Relaxed structures: P21 HfZrO4(001) [ferroelectric hafnia (100)] on P-31m SrSb2O6(10-12)

2 cells of HfZrO4(001) on 1 of SrSb2O6(10-12), with [100] along [1-210]; the film is strained by +4.9% and +4.8% in the plane and −3.0% along its normal. The learned potential PET-MAD placed the film on the substrate, for up to three pairs of terminations. DFT then relaxed up to 6 Å on each side of the interface, with the rest of the substrate held and the rest of the film rigid, and the same atoms of each slab alone.

The interface (16 Hf, 112 O, 16 Sb, 8 Sr and 16 Zr atoms), relaxed in r2SCAN+rVV10:
168
Lattice="5.2861 0 0 0 10.603 0 0 0 53.76" pbc="T T F"
O 2.019 6.416 7.365
O 3.182 9.715 7.373
Sb 2.913 7.898 8.037
O 1.011 0.944 8.174
Sr 2.601 4.292 8.492
O 3.613 1.902 8.737
O 4.485 7.19 8.704
Sb 2.609 0.16 9.008
O 1.994 8.863 9.48
O 0.602 3.425 9.635
Sb 5.278 1.492 9.775
O 4.269 10.4 10.069
O 3.609 4.824 10.603
O 1.643 0.798 10.674
Sr 5.269 8.167 10.732
O 1.004 5.806 11.138
Sb 5.278 4.102 11.426
O 4.623 2.235 11.54
O 3.295 7.29 12.042
Sb 2.633 5.421 12.229
O 1.636 3.708 12.488
O 0.996 8.791 12.902
Sr 2.643 1.441 12.987
O 4.29 4.694 13.073
O 3.639 9.764 13.47
Sb 2.643 8.06 13.757
O 1.992 6.184 13.944
O 0.651 0.651 14.34
Sb 0 9.378 14.527
O 4.29 7.674 14.814
O 3.639 2.141 15.21
Sr 0 5.394 15.296
O 1.647 8.647 15.382
O 0.996 3.114 15.779
Sb 0 1.41 16.066
O 4.636 10.137 16.253
O 3.294 4.604 16.649
Sb 2.643 2.728 16.835
O 1.647 1.024 17.123
O 0.996 6.094 17.519
Sr 2.643 9.347 17.605
O 4.29 1.997 17.691
O 3.639 7.067 18.087
Sb 2.643 5.363 18.375
O 1.992 3.487 18.561
O 0.651 8.557 18.958
Sb 0 6.681 19.144
O 4.29 4.977 19.431
O 3.639 10.047 19.828
Sr 0 2.697 19.914
O 1.649 5.952 19.999
O 0.989 0.42 20.383
Sb 5.284 9.316 20.67
O 4.639 7.444 20.863
O 3.258 1.927 21.294
Sb 2.63 0.035 21.444
O 1.635 8.934 21.728
O 0.951 3.375 22.229
Sr 2.715 6.699 22.291
O 4.276 9.897 22.283
O 3.577 4.378 22.856
Sb 2.597 2.634 23.049
O 1.972 0.744 23.178
O 0.753 5.796 23.549
Sb 5.239 3.956 23.856
O 4.225 2.251 24.07
O 3.668 7.336 24.447
Sr 5.185 10.552 24.462
O 1.515 3.02 24.705
Sb 0.048 6.833 25.062
O 1.105 8.459 25.147
O 4.961 4.787 25.623
O 3.187 9.89 26.309
O 0.131 1.444 26.537
O 2.502 4.637 26.575
Hf 1.405 3.067 26.97
O 0.183 6.899 26.966
Hf 1.856 8.615 27.123
Hf 4.008 5.386 27.614
Hf 4.172 0.397 27.665
O 2.744 1.925 28.073
O 2.834 7.136 28.108
O 0.416 9.622 28.117
O 0.124 3.954 28.261
O 2.86 9.601 28.952
O 2.825 4.422 29.121
O 4.992 1.154 29.403
O 4.934 6.303 29.376
Zr 3.653 2.7 29.928
Zr 3.67 7.863 29.923
Zr 1.074 5.079 30.131
Zr 1.127 10.396 30.105
O 0.128 8.684 30.709
O 0.091 3.417 30.818
O 2.526 1.248 31.033
O 2.524 6.54 31.092
O 2.542 9.137 31.45
O 2.541 3.808 31.493
O 0.095 0.642 31.888
O 0.095 5.944 31.888
Hf 1.17 2.489 32.424
Hf 1.17 7.791 32.424
Hf 3.637 5.14 32.74
Hf 3.637 10.441 32.74
O 4.713 3.287 33.273
O 4.713 8.589 33.273
O 2.211 1.149 33.759
O 2.211 6.451 33.759
O 2.228 3.804 33.926
O 2.228 9.105 33.926
O 4.675 0.627 34.424
O 4.675 5.928 34.424
Zr 3.654 2.506 34.972
Zr 3.654 7.808 34.972
Zr 1.151 5.156 35.279
Zr 1.151 10.458 35.279
O 0.131 3.281 35.825
O 0.131 8.582 35.825
O 2.579 1.155 36.324
O 2.579 6.457 36.324
O 2.593 3.803 36.491
O 2.593 9.104 36.491
O 0.094 0.642 36.976
O 0.094 5.944 36.976
Hf 1.169 2.489 37.511
Hf 1.169 7.791 37.511
Hf 3.636 5.14 37.827
Hf 3.636 10.441 37.827
O 4.712 3.287 38.361
O 4.712 8.589 38.361
O 2.21 1.149 38.847
O 2.21 6.451 38.847
O 2.227 3.804 39.013
O 2.227 9.105 39.013
O 4.674 0.627 39.512
O 4.674 5.928 39.512
Zr 3.653 2.506 40.059
Zr 3.653 7.808 40.059
Zr 1.15 5.156 40.367
Zr 1.15 10.458 40.367
O 0.13 3.281 40.912
O 0.13 8.582 40.912
O 2.541 1.138 41.304
O 2.541 6.44 41.304
O 2.58 3.827 41.744
O 2.58 9.129 41.744
O 0.083 0.8 42.046
O 0.083 6.101 42.046
Hf 1.138 2.421 42.69
Hf 1.138 7.723 42.69
Hf 3.684 5.218 42.814
Hf 3.684 10.519 42.814
O 5.151 3.852 43.454
O 5.151 9.153 43.454
O 2.772 1.521 43.728
O 2.772 6.823 43.728
O 0.439 1.738 44.67
O 3 4.469 44.667
O 0.439 7.039 44.67
O 3 9.771 44.667
Zr 4.531 3.251 45.402
Zr 4.531 8.552 45.402
Zr 1.934 0.688 45.54
Zr 1.934 5.989 45.54
O 0.501 4.533 46.217
O 0.501 9.835 46.217
O 3.197 1.945 46.389
O 3.197 7.246 46.389

The strained slab of P21 HfZrO4(001) [ferroelectric hafnia (100)] alone (16 Hf, 64 O and 16 Zr atoms), relaxed in r2SCAN+rVV10:
96
Lattice="5.2861 0 0 0 10.603 0 0 0 33.6" pbc="T T F"
O 3.301 4.623 6.823
O 3.301 9.925 6.823
O 0.612 1.927 6.986
O 0.612 7.229 6.985
Hf 2.031 3.362 7.643
Hf 2.031 8.663 7.643
Hf 4.631 0.635 7.751
Hf 4.631 5.936 7.751
O 3.092 1.823 8.476
O 0.524 4.424 8.459
O 3.092 7.125 8.476
O 0.524 9.725 8.459
O 2.799 4.121 9.465
O 2.799 9.422 9.465
O 5.182 1.169 9.703
O 5.182 6.471 9.703
Zr 3.725 2.52 10.382
Zr 3.725 7.821 10.382
Zr 1.169 5.049 10.485
Zr 1.169 10.35 10.485
O 0.144 3.406 11.133
O 0.144 8.707 11.133
O 2.583 1.153 11.473
O 2.583 6.454 11.473
O 2.579 3.771 11.895
O 2.579 9.073 11.895
O 0.101 0.645 12.279
O 0.101 5.947 12.279
Hf 1.177 2.493 12.815
Hf 1.177 7.794 12.815
Hf 3.644 5.143 13.13
Hf 3.644 10.444 13.13
O 4.719 3.291 13.664
O 4.719 8.592 13.664
O 2.217 1.152 14.15
O 2.217 6.454 14.15
O 2.234 3.807 14.317
O 2.234 9.108 14.317
O 4.681 0.63 14.815
O 4.681 5.932 14.815
Zr 3.66 2.509 15.363
Zr 3.66 7.811 15.363
Zr 1.157 5.16 15.67
Zr 1.157 10.461 15.67
O 0.138 3.284 16.215
O 0.138 8.585 16.215
O 2.586 1.158 16.715
O 2.586 6.46 16.715
O 2.599 3.806 16.882
O 2.599 9.107 16.882
O 0.1 0.645 17.367
O 0.1 5.947 17.367
Hf 1.175 2.493 17.902
Hf 1.175 7.794 17.902
Hf 3.642 5.143 18.218
Hf 3.642 10.444 18.218
O 4.718 3.291 18.752
O 4.718 8.592 18.752
O 2.216 1.152 19.237
O 2.216 6.454 19.237
O 2.233 3.807 19.404
O 2.233 9.108 19.404
O 4.68 0.63 19.903
O 4.68 5.932 19.903
Zr 3.659 2.509 20.45
Zr 3.659 7.811 20.45
Zr 1.156 5.16 20.758
Zr 1.156 10.461 20.758
O 0.136 3.284 21.303
O 0.136 8.585 21.303
O 2.547 1.141 21.695
O 2.547 6.443 21.695
O 2.587 3.83 22.135
O 2.587 9.132 22.135
O 0.09 0.803 22.437
O 0.09 6.104 22.437
Hf 1.144 2.425 23.081
Hf 1.144 7.726 23.081
Hf 3.69 5.221 23.205
Hf 3.69 10.522 23.205
O 5.158 3.855 23.845
O 5.158 9.156 23.845
O 2.779 1.524 24.119
O 2.779 6.826 24.119
O 0.446 1.741 25.061
O 3.006 4.472 25.058
O 0.446 7.042 25.061
O 3.006 9.774 25.058
Zr 4.537 3.254 25.793
Zr 4.537 8.555 25.793
Zr 1.94 0.691 25.93
Zr 1.94 5.992 25.93
O 0.507 4.536 26.608
O 0.507 9.838 26.608
O 3.204 1.948 26.78
O 3.204 7.249 26.78

The interface (16 Hf, 112 O, 16 Sb, 8 Sr and 16 Zr atoms), relaxed in r2SCAN+rVV10:
168
Lattice="5.2861 0 0 0 10.603 0 0 0 53.76" pbc="T T F"
O 2.019 6.416 7.374
O 3.182 9.715 7.382
Sb 2.913 7.898 8.046
O 1.011 0.944 8.183
Sr 2.601 4.292 8.501
O 3.613 1.902 8.746
O 4.485 7.19 8.713
Sb 2.609 0.16 9.018
O 1.994 8.863 9.489
O 0.602 3.425 9.645
Sb 5.278 1.492 9.784
O 4.269 10.4 10.078
O 3.609 4.824 10.612
O 1.643 0.798 10.683
Sr 5.269 8.167 10.742
O 1.004 5.806 11.147
Sb 5.278 4.102 11.435
O 4.623 2.235 11.549
O 3.295 7.29 12.051
Sb 2.633 5.421 12.239
O 1.636 3.708 12.497
O 0.996 8.791 12.911
Sr 2.643 1.441 12.997
O 4.29 4.694 13.082
O 3.639 9.764 13.479
Sb 2.643 8.06 13.766
O 1.992 6.184 13.953
O 0.651 0.651 14.349
Sb 0 9.378 14.536
O 4.29 7.674 14.823
O 3.639 2.141 15.219
Sr 0 5.394 15.305
O 1.647 8.647 15.391
O 0.996 3.114 15.788
Sb 0 1.41 16.075
O 4.636 10.137 16.262
O 3.294 4.604 16.658
Sb 2.643 2.728 16.845
O 1.647 1.024 17.132
O 0.996 6.094 17.528
Sr 2.643 9.347 17.614
O 4.29 1.997 17.7
O 3.639 7.067 18.096
Sb 2.643 5.363 18.384
O 1.992 3.487 18.57
O 0.651 8.557 18.967
Sb 0 6.681 19.153
O 4.29 4.977 19.441
O 3.639 10.047 19.837
Sr 0 2.697 19.923
O 1.65 5.954 20.009
O 0.989 0.42 20.396
Sb 0 9.314 20.68
O 4.637 7.444 20.873
O 3.267 1.924 21.301
Sb 2.633 0.034 21.452
O 1.637 8.934 21.737
O 0.961 3.382 22.229
Sr 2.713 6.696 22.308
O 4.276 9.89 22.295
O 3.592 4.38 22.86
Sb 2.607 2.641 23.052
O 1.985 0.748 23.185
O 0.732 5.812 23.552
Sb 5.254 3.955 23.865
O 4.234 2.255 24.079
O 3.61 7.285 24.518
Sr 5.216 10.584 24.453
O 1.532 3.027 24.702
Sb 0.027 6.833 25.073
O 1.065 8.47 25.133
O 4.974 4.778 25.635
O 3.217 9.87 26.31
O 2.495 4.663 26.544
O 0.179 1.445 26.558
Zr 1.441 3.092 27.041
O 0.196 6.895 26.977
Zr 1.874 8.594 27.123
Zr 4.002 5.38 27.624
Zr 4.212 0.381 27.675
O 2.782 1.89 28.114
O 2.831 7.115 28.147
O 0.452 9.603 28.165
O 0.108 3.952 28.316
O 2.872 9.568 28.987
O 2.745 4.333 29.088
O 5.021 1.141 29.439
O 4.923 6.282 29.412
Hf 3.627 2.645 29.943
Hf 3.644 7.83 29.942
Hf 1.046 5.025 30.144
Hf 1.129 10.341 30.117
O 0.077 8.665 30.724
O 0.024 3.402 30.844
O 2.529 1.204 31.02
O 2.512 6.495 31.073
O 2.503 3.765 31.485
O 2.506 9.088 31.453
O 0.12 0.564 31.893
O 0.12 5.865 31.893
Zr 1.141 2.443 32.441
Zr 1.141 7.745 32.441
Zr 3.644 5.093 32.748
Zr 3.644 10.395 32.748
O 4.663 3.218 33.293
O 4.663 8.519 33.293
O 2.216 1.092 33.793
O 2.216 6.394 33.793
O 2.202 3.74 33.96
O 2.202 9.041 33.96
O 4.701 0.579 34.445
O 4.701 5.881 34.445
Hf 3.626 2.426 34.98
Hf 3.626 7.728 34.98
Hf 1.159 5.077 35.296
Hf 1.159 10.378 35.296
O 0.083 3.224 35.83
O 0.083 8.526 35.83
O 2.585 1.086 36.315
O 2.585 6.387 36.315
O 2.568 3.741 36.482
O 2.568 9.042 36.482
O 0.121 0.564 36.981
O 0.121 5.865 36.981
Zr 1.142 2.443 37.528
Zr 1.142 7.745 37.528
Zr 3.645 5.093 37.836
Zr 3.645 10.395 37.836
O 4.665 3.218 38.381
O 4.665 8.519 38.381
O 2.217 1.092 38.881
O 2.217 6.394 38.881
O 2.203 3.74 39.048
O 2.203 9.041 39.048
O 4.702 0.579 39.532
O 4.702 5.881 39.532
Hf 3.627 2.426 40.068
Hf 3.627 7.728 40.068
Hf 1.16 5.077 40.384
Hf 1.16 10.378 40.384
O 0.085 3.224 40.917
O 0.085 8.526 40.917
O 2.554 1.058 41.303
O 2.554 6.359 41.303
O 2.565 3.74 41.726
O 2.565 9.042 41.726
O 0.115 0.687 42.064
O 0.115 5.989 42.064
Zr 1.139 2.333 42.707
Zr 1.139 7.634 42.707
Zr 3.698 5.109 42.821
Zr 3.698 10.41 42.821
O 5.164 3.76 43.5
O 5.164 9.062 43.5
O 2.765 1.402 43.731
O 2.765 6.704 43.731
O 0.488 1.7 44.744
O 3.069 4.411 44.735
O 0.488 7.002 44.744
O 3.069 9.712 44.735
Hf 4.606 3.218 45.456
Hf 4.606 8.52 45.456
Hf 1.995 0.639 45.559
Hf 1.995 5.94 45.559
O 0.594 4.515 46.236
O 0.594 9.816 46.236
O 3.274 1.912 46.376
O 3.274 7.213 46.376

The strained slab of P21 HfZrO4(001) [ferroelectric hafnia (100)] alone (16 Hf, 64 O and 16 Zr atoms), relaxed in r2SCAN+rVV10:
96
Lattice="5.2861 0 0 0 10.603 0 0 0 33.6" pbc="T T F"
O 3.211 4.543 6.827
O 3.211 9.845 6.827
O 0.514 1.837 7.011
O 0.514 7.139 7.011
Zr 1.945 3.29 7.672
Zr 1.945 8.591 7.672
Zr 4.539 0.55 7.805
Zr 4.539 5.852 7.805
O 3.013 1.768 8.547
O 0.452 4.348 8.541
O 3.013 7.069 8.547
O 0.452 9.649 8.541
O 2.773 4.11 9.487
O 2.773 9.412 9.487
O 5.149 1.143 9.757
O 5.149 6.445 9.757
Hf 3.686 2.503 10.399
Hf 3.686 7.804 10.399
Hf 1.139 5.015 10.517
Hf 1.139 10.316 10.517
O 0.081 3.395 11.163
O 0.081 8.697 11.163
O 2.575 1.123 11.468
O 2.575 6.425 11.468
O 2.538 3.734 11.906
O 2.538 9.035 11.906
O 0.128 0.572 12.296
O 0.128 5.873 12.296
Zr 1.149 2.451 12.844
Zr 1.149 7.752 12.844
Zr 3.652 5.101 13.151
Zr 3.652 10.403 13.151
O 4.672 3.225 13.697
O 4.672 8.527 13.697
O 2.224 1.1 14.196
O 2.224 6.402 14.196
O 2.21 3.748 14.363
O 2.21 9.049 14.363
O 4.709 0.587 14.848
O 4.709 5.889 14.848
Hf 3.634 2.434 15.383
Hf 3.634 7.736 15.383
Hf 1.167 5.084 15.699
Hf 1.167 10.386 15.699
O 0.091 3.232 16.233
O 0.091 8.534 16.233
O 2.593 1.094 16.719
O 2.593 6.395 16.719
O 2.576 3.748 16.885
O 2.576 9.05 16.885
O 0.129 0.572 17.384
O 0.129 5.873 17.384
Zr 1.15 2.451 17.931
Zr 1.15 7.752 17.931
Zr 3.653 5.101 18.239
Zr 3.653 10.403 18.239
O 4.673 3.225 18.784
O 4.673 8.527 18.784
O 2.225 1.1 19.284
O 2.225 6.402 19.284
O 2.211 3.748 19.451
O 2.211 9.049 19.451
O 4.711 0.587 19.936
O 4.711 5.889 19.936
Hf 3.635 2.434 20.471
Hf 3.635 7.736 20.471
Hf 1.168 5.084 20.787
Hf 1.168 10.386 20.787
O 0.093 3.232 21.321
O 0.093 8.534 21.321
O 2.562 1.065 21.706
O 2.562 6.367 21.706
O 2.574 3.748 22.129
O 2.574 9.049 22.129
O 0.123 0.695 22.468
O 0.123 5.997 22.468
Zr 1.147 2.341 23.11
Zr 1.147 7.642 23.11
Zr 3.706 5.117 23.224
Zr 3.706 10.418 23.224
O 5.172 3.768 23.903
O 5.172 9.069 23.903
O 2.773 1.41 24.134
O 2.773 6.711 24.134
O 0.496 1.708 25.147
O 3.077 4.419 25.139
O 0.496 7.009 25.147
O 3.077 9.72 25.139
Hf 4.614 3.226 25.86
Hf 4.614 8.527 25.86
Hf 2.003 0.647 25.963
Hf 2.003 5.948 25.963
O 0.602 4.522 26.64
O 0.602 9.824 26.64
O 3.283 1.919 26.779
O 3.283 7.221 26.779
